Relaxed structures from a DFT study of these cases:
- an O vacancy near the interface of amorphous SiO2 on amorphous InGaZnO4
- an O vacancy with 2 N in place of 2 O beside it near the interface of amorphous SiO2 on amorphous InGaZnO4

They can include metastable forms and reference structures, such as a clean host or a free molecule. Learned potentials proposed many of the starting structures, and made any amorphous part.

A periodic cell (Ga20In20N2O147Si35Zn20, charge +4), relaxed in r2SCAN:
244
Lattice="11 0 0 0 11 0 0 0 26.3236" pbc="T T T"
Si 9.31 10.14 0.17
O 7.641 10.094 0.257
O 4.585 10.321 0.343
O 6.684 1.921 0.399
Zn 0.51 5.762 0.497
O 9.855 0.61 0.644
Zn 8.7 2.196 0.627
O 4.582 3.738 0.632
O 1.619 7.433 0.571
O 1.968 2.433 0.718
O 1.832 10.344 0.749
Ga 6.202 0.203 0.757
In 5.425 5.814 0.983
O 9.622 6.002 1.05
O 6.779 7.437 1.143
O 10.02 9.064 1.167
In 0.783 0.918 1.624
Ga 0.938 8.745 1.875
Zn 2.925 3.678 1.972
In 8.733 7.559 1.982
O 9.037 3.286 2.169
O 1.075 4.77 2.171
O 6.091 10.956 2.543
Zn 4.518 9.661 2.596
O 4.346 5.601 2.728
O 2.642 8.675 2.822
Ga 10.647 3.751 2.865
O 10.908 7.587 3.129
O 6.036 3.016 3.2
O 0.582 10.353 3.168
O 0.455 2.139 3.286
O 3.53 0.169 3.421
Zn 7.873 2.666 3.542
Zn 3.649 7.202 3.62
O 3.356 3.085 3.746
Zn 0.819 6.004 3.747
O 8.178 8.599 3.726
Zn 7.459 10.385 3.809
Ga 5.465 4.629 3.858
In 5.07 1.384 4.025
O 6.985 5.743 4.025
Ga 2.213 10.12 4.087
O 8.589 0.953 4.205
O 5.077 8.455 4.162
O 10.331 4.693 4.498
In 10.649 0.737 4.68
Zn 6.743 7.553 4.739
O 2.368 6.343 4.859
In 9.976 8.277 4.889
Ga 2.576 2.305 5.169
O 6.264 0.046 5.286
O 1.707 0.717 5.46
In 8.331 5.103 5.517
O 7.335 3.241 5.604
O 4.819 4.813 5.612
O 2.452 9.195 5.668
Zn 5.056 9.53 5.828
O 10.223 10.042 5.867
O 4.255 2.015 6.029
Ga 3.057 5.089 6.033
O 8.64 7.098 6.077
Zn 10.883 3.813 6.221
In 7.95 1.267 6.279
O 10.183 2.011 6.298
O 0.22 7.17 6.272
O 1.91 3.657 6.401
Ga 1.956 7.646 6.494
Ga 5.635 3.543 6.784
O 6.141 8.024 6.769
In 1.999 10.597 7.272
O 9.536 4.845 7.374
O 3.092 6.398 7.369
O 4.219 10.221 7.479
O 6.212 1.853 7.557
O 6.679 4.956 7.643
Ga 9.989 6.746 7.599
Ga 4.554 1.039 7.699
Zn 5.268 6.483 7.716
Zn 9.883 10.019 7.761
O 7.891 10.63 7.799
Ga 7.429 8.75 7.862
O 4.198 3.953 8.157
Zn 10.545 1.806 8.271
O 1.758 8.667 8.264
O 2.808 1.347 8.408
O 8.633 2.183 8.386
O 0.331 0.042 8.509
Ga 2.533 3.176 8.486
Ga 8.038 3.972 8.526
O 9.169 8.261 8.457
O 0.724 3.316 8.947
O 0.325 6.272 8.999
Ga 7.083 1.113 9.111
O 4.459 7.475 9.317
In 2.309 6.964 9.42
In 4.717 9.562 9.549
O 5.171 0.632 9.613
O 6.73 8.8 9.607
Ga 10.81 4.696 9.738
O 6.791 3.109 9.818
Zn 1.025 9.6 9.945
Zn 5.074 3.91 10.012
O 8.974 4.754 9.975
O 3.264 3.146 10.471
O 7.795 0.447 10.709
In 8.388 9.376 10.692
O 2.922 10.07 10.687
In 3.176 1.106 10.824
O 10.352 10.004 10.866
O 6.186 5.586 11.034
O 3.3 5.872 11.012
Ga 4.886 6.832 11.025
O 1.437 7.984 11.219
O 9.86 2.259 11.326
Ga 7.989 5.56 11.33
In 7.827 2.417 11.469
Zn 2.324 4.361 11.562
O 0.45 4.888 11.584
Ga 10.594 0.626 11.688
O 8.998 7.045 11.715
O 1.299 1.267 11.926
O 4.684 8.399 12
In 0.084 6.917 12.342
O 5.981 2.547 12.423
Zn 10.369 3.616 12.604
O 8.282 4.272 12.682
O 7.524 9.338 12.658
In 2.674 8.803 12.765
O 3.684 1.266 12.957
Zn 8.414 7.852 13.432
Ga 5.683 9.227 13.358
O 9.939 10.967 13.397
O 5.96 0.093 13.486
Zn 7.936 0.064 13.514
Si 5.191 1.539 13.474
O 10.283 8.316 13.735
O 1.332 10.098 13.842
O 1.756 7.01 13.869
In 1.794 1.306 13.973
O 8.301 1.885 14.13
O 10.941 2.618 14.163
In 6.927 3.566 14.208
Si 10.77 9.786 14.191
O 6.334 7.702 14.253
O 10.796 5.509 14.384
O 4.046 9.292 14.431
N 2.585 4.461 14.475
O 5.381 2.381 14.832
O 8.248 6.256 14.765
Si 1.466 5.813 14.928
Si 9.601 2.345 15.02
N 3.217 5.189 15.307
O 5.963 5.252 15.387
Si 9.502 5.39 15.378
Si 6.787 6.716 15.394
O 8.966 3.849 15.457
O 10.378 9.922 15.755
O 2.239 1.815 15.851
Si 4.117 9.645 16.04
O 5.45 10.543 16.236
O 9.87 1.434 16.295
Si 4.639 4.926 16.387
O 1.143 5.683 16.521
O 7.964 10.682 16.532
O 2.794 10.38 16.564
O 9.643 6.015 16.827
Si 9.558 10.895 16.754
O 6.78 7.295 16.877
O 4.59 3.498 16.988
O 4.348 8.338 16.958
Si 2.516 0.892 17.137
Si 6.566 0.055 17.285
O 6.398 1.646 17.535
O 4.697 5.963 17.608
Si 0.003 5.789 17.689
Si 5.395 7.431 17.777
O 3.81 1.319 18.034
Si 5.03 2.361 18.049
O 1.274 0.9 18.147
O 9.995 10.652 18.269
O 10.788 4.454 18.545
O 0.292 7.11 18.517
O 6.482 10.346 18.726
Si 10.995 0.655 19.084
O 5.813 7.918 19.249
O 10.133 2.008 19.28
O 5.321 3.074 19.457
O 2.498 7.959 19.718
Si 10.416 3.494 19.817
Si 1.008 7.358 19.933
Si 5.86 9.447 19.911
O 4.308 9.779 20.209
O 3.119 4.174 20.383
O 0.446 0.033 20.484
Si 4.672 3.874 20.7
O 9.14 4.048 20.661
O 1.119 5.954 20.695
O 0.124 8.424 20.746
O 0.71 3.396 20.768
O 5.357 5.329 20.931
Si 3.31 8.72 20.909
Si 1.753 4.548 21.152
O 6.629 9.661 21.304
Si 0.675 9.775 21.46
O 4.086 7.589 21.779
O 2.245 9.545 21.802
O 4.836 2.992 22.041
Si 5.08 6.366 22.149
Si 8.78 3.97 22.244
O 7.429 3.129 22.514
O 6.509 6.998 22.523
O 1.981 4.665 22.734
O 6.041 0.843 22.799
O 10.866 9.992 22.818
Si 6.723 10.374 22.79
O 8.61 5.458 22.907
O 8.954 8.116 22.905
Si 6.032 2.439 22.985
O 10.073 3.361 23
O 8.311 10.655 23.015
Si 7.947 6.902 23.227
O 4.429 5.514 23.397
Si 9.442 9.588 23.421
Si 2.971 5.009 23.945
O 6.108 9.469 23.972
O 5.691 2.848 24.526
Si 10.517 3.398 24.555
O 0.688 2.299 24.78
O 2.96 3.639 24.836
O 2.412 6.285 24.792
O 7.706 6.905 24.847
O 9.667 9.637 25.018
O 10.868 4.887 25.15
O 2.864 9.048 25.125
O 2.929 0.87 25.183
Si 2.188 2.328 25.418
O 9.102 3.13 25.351
In 8.704 5.238 25.727
Si 2.816 7.534 25.749
In 6.314 8.391 25.658
Si 3.053 10.437 25.971
Si 5.862 3.222 26.09
O 4.386 7.284 26.204
O 6.811 4.555 26.287

A periodic cell (Ga20In20N2O147Si35Zn20, charge +2), relaxed in r2SCAN:
244
Lattice="11 0 0 0 11 0 0 0 26.3236" pbc="T T T"
Si 9.346 10.102 0.144
O 7.678 10.068 0.234
O 4.69 10.271 0.163
O 6.718 1.882 0.411
Zn 0.504 5.736 0.526
O 9.906 0.572 0.606
Zn 8.745 2.156 0.612
O 4.6 3.69 0.584
O 1.631 7.403 0.564
O 1.987 2.405 0.693
Ga 6.231 0.16 0.761
O 1.94 10.317 0.756
In 5.434 5.778 0.983
O 9.609 6.001 1.015
O 6.749 7.434 1.13
O 10.052 9.026 1.138
In 0.837 0.859 1.616
Ga 0.988 8.686 1.915
Zn 2.941 3.651 1.977
In 8.715 7.555 1.951
O 9.044 3.268 2.142
O 1.082 4.737 2.177
O 6.088 10.879 2.534
O 4.327 5.536 2.711
Zn 4.601 9.561 2.772
Ga 10.657 3.706 2.861
O 2.689 8.611 2.862
O 10.937 7.53 3.114
O 0.439 2.079 3.248
O 6.029 2.977 3.181
O 0.617 10.297 3.152
O 3.575 0.08 3.46
Zn 7.864 2.636 3.514
O 3.36 2.942 3.703
Zn 3.675 7.13 3.698
O 8.19 8.607 3.674
Zn 0.829 5.953 3.814
Zn 7.476 10.384 3.833
Ga 5.469 4.591 3.862
O 6.972 5.711 3.983
In 5.048 1.374 4.063
Ga 2.222 10.087 4.125
O 8.587 0.957 4.202
O 5.117 8.36 4.289
O 10.338 4.636 4.484
In 10.646 0.729 4.695
Zn 6.836 7.518 4.834
O 2.377 6.31 4.906
In 9.981 8.259 4.851
Ga 2.566 2.307 5.203
O 6.271 0.034 5.293
O 1.698 0.696 5.46
In 8.353 5.046 5.451
O 7.301 3.231 5.598
O 4.787 4.761 5.596
O 2.447 9.182 5.709
O 10.177 10.027 5.826
O 8.606 7.054 5.929
Zn 5.096 9.519 5.931
O 4.234 1.995 6.055
Ga 3.057 5.077 6.138
O 0.202 7.156 6.243
In 7.937 1.282 6.314
O 10.143 1.994 6.309
O 1.854 3.677 6.296
Zn 10.876 3.796 6.289
Ga 1.93 7.647 6.553
Ga 5.613 3.562 6.823
O 6.188 8.063 6.881
O 9.481 4.857 7.331
In 2.014 10.607 7.319
O 3.106 6.43 7.414
O 4.214 10.255 7.537
O 6.191 1.881 7.585
Ga 9.988 6.717 7.589
O 6.624 4.973 7.687
Zn 9.881 9.998 7.734
Ga 4.522 1.08 7.776
Zn 5.277 6.549 7.814
O 7.902 10.676 7.844
Ga 7.421 8.824 8.008
O 4.127 3.966 8.162
Zn 10.511 1.804 8.311
O 1.7 8.677 8.287
O 8.612 2.238 8.418
O 9.173 8.237 8.371
O 0.3 0.041 8.485
O 2.773 1.373 8.456
Ga 8.017 4.026 8.579
Ga 2.527 3.185 8.724
O 0.68 3.336 8.909
O 0.342 6.239 8.923
Ga 7.06 1.202 9.181
O 4.44 7.599 9.331
In 2.273 6.99 9.477
O 5.157 0.699 9.66
In 4.709 9.652 9.687
Ga 10.849 4.72 9.817
O 6.773 8.89 9.752
O 6.769 3.155 9.873
O 8.983 4.841 9.975
Zn 0.96 9.656 10.001
Zn 5.048 4.008 10.062
O 3.234 3.224 10.567
O 2.838 10.175 10.724
O 7.748 0.528 10.774
O 6.187 5.693 10.917
O 3.364 5.878 10.947
In 8.393 9.508 10.903
In 3.092 1.193 10.999
Ga 4.882 6.926 11.033
O 10.354 10.202 10.953
O 1.392 8.008 11.231
Ga 7.973 5.655 11.326
O 9.832 2.388 11.468
O 0.529 4.955 11.544
In 7.798 2.476 11.573
O 8.98 7.151 11.702
Ga 10.623 0.784 11.902
O 4.656 8.539 11.94
Zn 2.557 4.507 12.005
O 1.29 1.512 12.105
In 0.094 6.899 12.446
O 5.911 2.556 12.476
Zn 10.37 3.827 12.694
O 8.113 4.372 12.691
In 2.615 8.894 12.774
O 7.516 9.333 12.864
O 3.654 1.256 13.081
Ga 5.644 9.195 13.409
O 9.873 0.014 13.497
O 5.935 0.081 13.522
Si 5.175 1.524 13.539
Zn 8.471 7.837 13.489
Zn 7.891 0.059 13.799
O 10.298 8.375 13.778
O 1.315 10.137 13.787
O 1.776 6.984 13.884
N 2.465 4.226 13.963
O 10.48 5.47 14.028
In 1.921 2.048 14.111
O 6.05 7.504 14.13
O 8.218 1.952 14.18
O 10.833 2.697 14.237
In 6.829 3.622 14.242
Si 10.803 9.848 14.217
O 4.001 9.292 14.444
Si 1.951 5.666 14.803
O 8.166 6.41 14.831
O 5.353 2.343 14.906
N 3.553 5.086 14.864
Si 9.502 2.439 15.079
Si 9.445 5.455 15.245
Si 6.637 6.708 15.355
O 8.857 3.938 15.502
O 6.069 5.16 15.542
O 10.443 10.002 15.8
Si 4.024 9.705 16.028
O 2.111 2.04 16.107
Si 4.525 4.847 16.245
O 5.42 10.511 16.221
O 1.271 5.439 16.267
O 9.764 1.513 16.354
O 7.947 10.678 16.42
O 2.741 10.544 16.473
O 9.841 6.083 16.653
Si 9.537 10.944 16.734
O 6.561 7.434 16.777
O 4.126 8.461 17.047
O 4.595 3.515 17.066
Si 6.559 0.013 17.238
Si 2.471 0.97 17.221
O 4.48 6.008 17.396
O 6.39 1.59 17.545
Si 0.188 5.7 17.458
Si 5.188 7.445 17.694
O 3.807 1.311 18.107
Si 5.04 2.345 18.058
O 1.276 0.808 18.288
O 0.632 6.995 18.277
O 9.893 10.697 18.275
O 10.823 4.46 18.433
O 6.547 10.248 18.656
Si 10.914 0.657 19.113
O 5.69 7.86 19.185
O 10.103 2.048 19.261
O 5.393 3.014 19.485
O 2.652 7.934 19.638
Si 10.43 3.546 19.732
Si 1.165 7.312 19.752
Si 5.889 9.379 19.842
O 4.377 9.811 20.228
O 3.149 4.063 20.381
O 0.253 0.023 20.546
O 0.207 8.386 20.484
O 9.186 4.117 20.631
O 1.234 5.955 20.604
O 0.712 3.421 20.697
Si 4.709 3.815 20.698
O 5.328 5.304 20.908
Si 3.367 8.726 20.862
Si 1.789 4.529 21.1
O 6.701 9.576 21.224
Si 0.655 9.691 21.351
O 2.239 9.547 21.671
O 4.098 7.6 21.785
O 4.891 2.959 22.056
Si 5.064 6.345 22.124
Si 8.821 3.947 22.209
O 7.494 3.057 22.446
O 6.511 6.936 22.488
O 6.12 0.78 22.741
O 1.974 4.66 22.691
Si 6.795 10.303 22.707
O 10.921 9.736 22.767
O 8.952 8.02 22.906
O 8.391 10.577 22.919
Si 6.103 2.377 22.957
O 10.118 3.347 22.969
O 8.587 5.389 22.956
Si 7.915 6.842 23.242
O 4.415 5.495 23.373
Si 9.475 9.486 23.389
Si 2.958 4.986 23.914
O 6.199 9.391 23.89
O 5.786 2.783 24.506
Si 10.534 3.366 24.535
O 0.705 2.265 24.755
O 2.966 3.607 24.79
O 2.394 6.255 24.769
O 7.657 6.865 24.854
O 9.694 9.61 24.981
O 2.947 0.841 25.149
O 2.87 9.008 25.094
O 10.88 4.846 25.155
O 9.113 3.083 25.314
Si 2.204 2.297 25.396
In 6.265 8.402 25.649
In 8.71 5.201 25.7
Si 2.814 7.498 25.731
Si 3.111 10.402 25.93
Si 5.901 3.175 26.078
O 4.382 7.229 26.171
O 6.833 4.516 26.29

A periodic cell (Ga20In20N2O147Si35Zn20, charge +3, net moment 1 μB), relaxed in r2SCAN:
244
Lattice="11 0 0 0 11 0 0 0 26.3236" pbc="T T T"
O 7.644 10.078 0.245
Si 9.314 10.125 0.155
O 4.604 10.299 0.317
O 6.684 1.903 0.386
Zn 0.509 5.747 0.521
O 9.858 0.593 0.64
Zn 8.699 2.178 0.638
O 4.584 3.717 0.616
O 1.623 7.416 0.582
O 1.967 2.414 0.725
Ga 6.207 0.187 0.762
O 1.847 10.329 0.761
In 5.428 5.79 0.995
O 9.62 5.993 1.061
O 6.775 7.422 1.143
O 10.027 9.045 1.144
In 0.783 0.897 1.636
Ga 0.952 8.728 1.895
Zn 2.93 3.659 1.985
In 8.731 7.558 1.986
O 9.032 3.28 2.169
O 1.08 4.756 2.186
O 6.097 10.944 2.545
Zn 4.548 9.634 2.649
O 4.339 5.575 2.735
O 2.651 8.657 2.841
Ga 10.641 3.742 2.873
O 10.908 7.576 3.131
O 6.041 3.014 3.197
O 0.589 10.338 3.179
O 0.441 2.124 3.282
O 3.554 0.13 3.449
Zn 7.874 2.663 3.559
Zn 3.66 7.185 3.648
O 3.377 3.004 3.729
O 8.184 8.608 3.719
Zn 0.817 5.994 3.778
Zn 7.463 10.393 3.829
Ga 5.468 4.619 3.879
In 5.06 1.393 4.043
O 6.974 5.745 4.031
Ga 2.217 10.108 4.111
O 8.593 0.955 4.22
O 5.091 8.433 4.196
O 10.317 4.695 4.49
In 10.654 0.738 4.703
Zn 6.774 7.554 4.785
O 2.369 6.354 4.874
In 9.978 8.277 4.893
Ga 2.576 2.318 5.199
O 6.262 0.051 5.296
O 1.714 0.714 5.474
In 8.325 5.099 5.519
O 7.325 3.241 5.606
O 4.798 4.795 5.625
O 2.462 9.195 5.696
Zn 5.053 9.538 5.854
O 10.21 10.041 5.872
O 8.624 7.104 6.05
O 4.252 2.024 6.065
Ga 3.039 5.096 6.062
Zn 10.886 3.826 6.236
In 7.95 1.281 6.305
O 10.17 2.023 6.304
O 1.871 3.687 6.309
O 0.216 7.174 6.282
Ga 1.951 7.656 6.539
Ga 5.62 3.553 6.823
O 6.141 8.042 6.798
In 2.023 10.613 7.303
O 9.518 4.857 7.355
O 3.094 6.401 7.393
O 4.221 10.251 7.504
O 6.222 1.87 7.584
Ga 9.996 6.737 7.618
Ga 4.559 1.068 7.749
O 6.677 4.966 7.653
Zn 5.27 6.496 7.754
Zn 9.898 10.025 7.776
O 7.906 10.648 7.825
Ga 7.428 8.776 7.884
O 4.196 3.961 8.22
Zn 10.561 1.831 8.276
O 1.765 8.665 8.287
O 8.643 2.199 8.408
O 9.17 8.26 8.447
O 0.343 0.062 8.499
O 2.825 1.376 8.483
Ga 8.053 3.993 8.545
Ga 2.572 3.201 8.719
O 0.732 3.344 8.93
O 0.334 6.267 8.995
Ga 7.098 1.139 9.16
O 4.459 7.497 9.329
In 2.309 6.943 9.467
O 5.207 0.642 9.641
O 6.738 8.823 9.626
In 4.718 9.579 9.585
O 6.802 3.135 9.838
Ga 10.87 4.705 9.82
O 9.007 4.784 9.974
Zn 1.051 9.602 9.971
Zn 5.082 3.945 10.103
O 3.252 3.193 10.598
In 8.411 9.363 10.707
O 2.924 10.094 10.683
O 7.831 0.475 10.769
O 10.36 10.034 10.832
In 3.174 1.125 10.872
O 6.206 5.619 11.027
O 3.345 5.844 11.013
Ga 4.891 6.854 11.04
O 1.445 7.987 11.239
O 9.889 2.311 11.318
Ga 8.011 5.59 11.325
In 7.857 2.476 11.496
O 0.528 4.919 11.598
Ga 10.589 0.656 11.666
O 9.006 7.085 11.698
O 1.295 1.265 11.933
Zn 2.6 4.407 12.049
O 4.668 8.422 12.003
O 5.965 2.571 12.413
In 0.095 6.902 12.38
Zn 10.472 3.647 12.604
O 7.509 9.326 12.645
O 8.275 4.311 12.684
In 2.653 8.783 12.822
O 3.679 1.275 12.984
O 5.956 0.101 13.443
Zn 7.926 0.094 13.392
Zn 8.409 7.857 13.438
Ga 5.678 9.234 13.359
O 9.923 10.985 13.36
Si 5.196 1.549 13.47
O 10.267 8.348 13.713
O 1.317 10.133 13.848
O 1.716 7.077 13.918
In 1.781 1.351 13.98
O 8.28 1.9 14.089
N 2.498 4.462 14.056
O 10.921 2.601 14.159
In 6.914 3.595 14.207
O 6.317 7.7 14.24
Si 10.752 9.814 14.171
O 10.792 5.498 14.32
O 4.04 9.322 14.432
O 5.399 2.367 14.834
O 8.257 6.293 14.782
Si 1.564 5.733 14.85
Si 9.569 2.355 14.996
N 3.277 5.143 15.006
O 5.979 5.234 15.346
Si 9.522 5.398 15.337
O 8.951 3.864 15.429
Si 6.766 6.704 15.378
O 10.345 9.954 15.731
O 2.213 1.902 15.85
Si 4.09 9.713 16.03
Si 4.512 4.926 16.197
O 5.425 10.609 16.208
O 9.815 1.457 16.288
O 1.201 5.534 16.44
O 2.764 10.464 16.523
O 7.937 10.682 16.557
Si 9.527 10.912 16.74
O 9.715 5.992 16.794
O 4.599 3.55 16.935
O 6.71 7.291 16.859
O 4.299 8.447 16.993
Si 2.498 0.968 17.12
Si 6.535 0.077 17.283
O 4.535 6.016 17.397
O 6.388 1.666 17.547
Si 0.088 5.711 17.616
Si 5.299 7.423 17.715
O 3.794 1.383 18.017
Si 5.019 2.425 17.999
O 1.261 0.958 18.142
O 10 10.66 18.246
O 0.422 7.032 18.436
O 10.817 4.417 18.529
O 6.423 10.328 18.705
Si 10.988 0.663 19.068
O 5.728 7.878 19.208
O 10.106 1.998 19.302
O 5.309 3.128 19.417
O 2.537 7.888 19.734
Si 10.422 3.487 19.81
Si 1.033 7.313 19.89
Si 5.818 9.405 19.878
O 4.282 9.763 20.229
O 3.111 4.189 20.4
O 0.456 0.02 20.455
O 0.122 8.409 20.638
Si 4.668 3.881 20.685
O 9.157 4.058 20.666
O 1.08 5.939 20.715
O 0.712 3.375 20.77
O 5.353 5.332 20.94
Si 3.306 8.684 20.925
Si 1.738 4.539 21.162
O 6.607 9.608 21.27
Si 0.656 9.74 21.405
O 4.086 7.582 21.826
O 2.213 9.496 21.792
O 4.851 2.975 22.011
Si 8.787 3.948 22.245
Si 5.074 6.35 22.171
O 7.443 3.089 22.498
O 6.505 6.969 22.553
O 1.963 4.652 22.746
O 6.034 0.81 22.767
O 10.842 9.945 22.761
Si 6.705 10.334 22.753
O 8.598 5.424 22.934
O 8.954 8.079 22.904
Si 6.036 2.409 22.961
O 10.079 3.343 23.007
O 8.295 10.616 22.972
Si 7.944 6.874 23.247
O 4.421 5.482 23.407
Si 9.43 9.562 23.396
Si 2.96 4.988 23.953
O 6.106 9.439 23.952
O 5.697 2.818 24.505
Si 10.516 3.379 24.565
O 0.685 2.277 24.788
O 2.953 3.615 24.837
O 2.406 6.266 24.802
O 7.717 6.897 24.867
O 9.668 9.649 24.991
O 2.862 9.027 25.132
O 2.927 0.85 25.187
O 10.87 4.865 25.167
Si 2.184 2.306 25.426
O 9.1 3.11 25.357
In 8.705 5.219 25.741
In 6.302 8.383 25.66
Si 2.816 7.514 25.758
Si 3.062 10.418 25.977
Si 5.862 3.202 26.07
O 4.386 7.258 26.204
O 6.804 4.54 26.266

A periodic cell (Ga20In20N2O147Si35Zn20, charge +4), relaxed in HSE06:
244
Lattice="11 0 0 0 11 0 0 0 26.3236" pbc="T T T"
O 6.796 4.558 0.041
O 4.661 10.301 0.119
O 7.681 10.097 0.19
Si 9.345 10.111 0.155
O 6.68 1.908 0.419
Zn 0.459 5.768 0.519
O 1.603 7.413 0.483
O 9.9 0.586 0.59
Zn 8.728 2.148 0.571
O 4.549 3.735 0.625
Ga 6.211 0.166 0.71
O 1.961 2.394 0.655
O 1.932 10.317 0.707
In 5.363 5.83 0.975
O 9.565 6.039 1.014
O 6.684 7.474 1.105
O 10.009 9.052 1.188
In 0.83 0.845 1.566
Zn 2.903 3.633 1.947
In 8.645 7.587 1.895
Ga 0.99 8.678 1.878
O 9.053 3.286 2.086
O 1.065 4.737 2.144
O 6.077 10.873 2.48
O 4.34 5.57 2.723
Zn 4.593 9.554 2.72
Ga 10.661 3.692 2.818
O 2.695 8.6 2.814
O 10.987 7.518 3.086
O 0.626 10.299 3.093
O 0.425 2.064 3.194
O 6.021 2.975 3.187
O 3.58 0.059 3.449
Zn 7.854 2.62 3.403
O 8.173 8.598 3.638
O 3.33 2.928 3.665
Zn 3.658 7.136 3.705
Ga 5.48 4.603 3.831
Zn 0.852 5.934 3.79
Zn 7.477 10.396 3.769
O 6.995 5.695 3.939
In 5.028 1.369 4.008
O 8.573 0.981 4.145
Ga 2.211 10.073 4.066
O 5.123 8.356 4.248
O 10.355 4.598 4.46
In 10.628 0.729 4.623
Zn 6.833 7.495 4.769
In 9.978 8.233 4.765
O 2.393 6.258 4.924
O 6.277 0.063 5.235
Ga 2.546 2.285 5.154
O 1.663 0.691 5.417
In 8.404 5.034 5.353
O 7.3 3.278 5.619
O 4.804 4.751 5.562
O 2.398 9.167 5.647
O 10.136 10.015 5.688
Zn 5.144 9.525 5.846
O 8.617 7.028 5.874
O 4.213 1.97 5.985
In 7.906 1.303 6.239
Ga 3.098 5.03 6.184
O 0.192 7.145 6.162
O 10.105 1.96 6.263
O 1.86 3.634 6.32
Zn 10.86 3.757 6.261
Ga 1.929 7.6 6.439
Ga 5.655 3.574 6.759
O 6.193 8.061 6.857
In 1.986 10.576 7.236
O 9.448 4.846 7.301
O 3.131 6.46 7.384
O 4.214 10.234 7.433
O 6.166 1.891 7.532
Ga 9.969 6.71 7.487
Zn 9.809 10.037 7.56
Ga 4.51 1.065 7.655
O 6.531 4.949 7.789
Zn 5.288 6.579 7.807
O 7.87 10.675 7.755
Ga 7.463 8.81 7.935
O 4.035 3.962 8.04
O 1.685 8.658 8.203
Zn 10.46 1.767 8.258
O 9.208 8.245 8.284
O 2.759 1.297 8.375
O 8.577 2.243 8.382
O 0.253 10.995 8.39
Ga 2.458 3.104 8.537
Ga 7.989 4.024 8.562
O 0.336 6.212 8.819
O 0.635 3.292 8.852
Ga 7.041 1.216 9.12
In 2.268 6.975 9.369
O 4.437 7.581 9.382
In 4.775 9.622 9.452
O 5.132 0.677 9.559
Ga 10.774 4.709 9.679
O 6.769 8.852 9.664
Zn 0.619 9.433 9.712
O 6.733 3.103 9.868
Zn 5.048 4.033 9.863
O 8.937 4.841 9.959
O 3.243 3.124 10.412
O 7.701 0.499 10.704
O 3.068 10.066 10.676
O 10.227 10.095 10.846
In 3.226 1.107 10.864
O 6.133 5.635 10.933
O 3.278 5.89 10.899
In 8.278 9.476 10.899
O 1.23 7.995 11.041
Ga 4.838 6.873 11.076
O 9.8 2.298 11.438
O 0.48 4.887 11.417
Ga 7.922 5.565 11.384
Zn 2.34 4.379 11.541
In 7.749 2.418 11.552
Ga 10.555 0.675 11.727
O 8.882 7.07 11.824
O 1.312 1.17 11.897
In 0.058 6.848 12.336
O 4.706 8.303 12.264
In 2.575 8.993 12.377
O 5.973 2.273 12.604
Zn 10.306 3.741 12.65
O 8.074 4.221 12.669
O 7.592 9.356 12.861
O 3.649 1.099 13.02
O 9.929 10.942 13.421
Ga 5.819 9.032 13.539
O 2.187 7.328 13.585
Si 5.125 1.347 13.661
N 2.774 4.155 13.67
Zn 8.502 7.786 13.66
O 10.395 8.29 13.742
Zn 7.888 0.066 13.825
O 10.445 5.411 13.768
O 5.839 10.872 13.802
O 1.356 10.088 13.861
In 1.721 1.218 13.975
O 10.96 2.527 14.151
Si 10.785 9.775 14.195
O 8.274 1.908 14.314
In 6.772 3.493 14.331
N 3.019 4.252 14.728
O 6.653 7.842 14.697
O 5.244 2.232 14.985
O 6.176 5.255 15.043
O 3.88 8.772 14.985
Si 9.65 2.38 15.089
Si 2.862 7.349 15.052
Si 9.829 5.354 15.244
O 8.584 6.419 15.366
O 9.175 3.889 15.552
Si 6.931 6.522 15.611
O 10.352 9.909 15.757
O 2.317 1.587 15.85
O 9.939 1.43 16.346
O 0.021 5.662 16.265
O 5.421 10.445 16.418
Si 4.146 9.473 16.483
O 7.966 10.747 16.572
Si 9.58 10.906 16.77
O 2.806 10.229 16.922
Si 2.537 0.817 17.225
O 6.639 6.769 17.177
Si 6.57 0.092 17.352
O 6.343 1.7 17.497
O 4.324 3.721 17.528
O 4.495 8.284 17.481
Si 0.482 5.542 17.788
O 2.04 5.046 17.881
O 3.828 1.287 18.113
Si 5.009 2.366 18.126
O 1.281 1.004 18.206
Si 5.488 7.25 18.198
O 10.041 10.643 18.28
Si 3.526 4.815 18.376
O 0.401 7.03 18.405
O 10.542 4.482 18.544
O 4.495 6.043 18.615
O 6.554 10.451 18.824
Si 0.008 0.657 19.113
O 10.116 1.979 19.375
O 6.175 7.94 19.487
O 5.455 2.873 19.621
O 2.541 8.063 19.653
Si 10.365 3.495 19.813
Si 1.068 7.425 19.811
Si 6.034 9.489 20.011
O 3.28 4.224 20.062
O 4.459 9.716 20.319
O 0.5 0.025 20.495
O 0.79 3.477 20.621
O 1.284 6.024 20.603
O 9.125 4.034 20.697
O 0.152 8.429 20.653
Si 4.831 3.762 20.785
Si 3.371 8.694 20.906
Si 1.84 4.6 21.003
O 5.433 5.216 21.06
Si 0.717 9.744 21.436
O 6.815 9.804 21.363
O 4.056 7.46 21.724
O 2.284 9.497 21.791
O 4.76 2.926 22.137
Si 5.127 6.348 22.198
Si 8.754 3.984 22.268
O 7.372 3.18 22.522
O 2.31 4.609 22.507
O 6.535 7.04 22.491
O 10.905 9.934 22.789
O 6.103 0.864 22.922
O 8.6 5.474 22.911
O 8.968 8.125 22.924
Si 6.818 10.416 22.872
O 10.066 3.373 22.983
Si 6.029 2.447 23.074
Si 7.95 6.923 23.241
O 8.39 10.689 23.179
O 4.536 5.53 23.489
Si 9.506 9.568 23.463
Si 3.042 5.003 23.899
O 6.141 9.436 23.937
Si 10.491 3.401 24.547
O 5.692 2.894 24.582
O 2.377 6.289 24.639
O 0.664 2.303 24.736
O 2.916 3.641 24.773
O 7.67 6.895 24.845
O 2.853 9.028 25.032
O 9.796 9.563 25.042
O 2.906 0.859 25.096
O 10.835 4.878 25.148
O 9.062 3.133 25.305
Si 2.168 2.309 25.363
Si 2.777 7.516 25.649
In 6.224 8.401 25.635
In 8.662 5.225 25.728
Si 3.089 10.418 25.875
O 4.334 7.231 26.114
Si 5.862 3.225 26.155
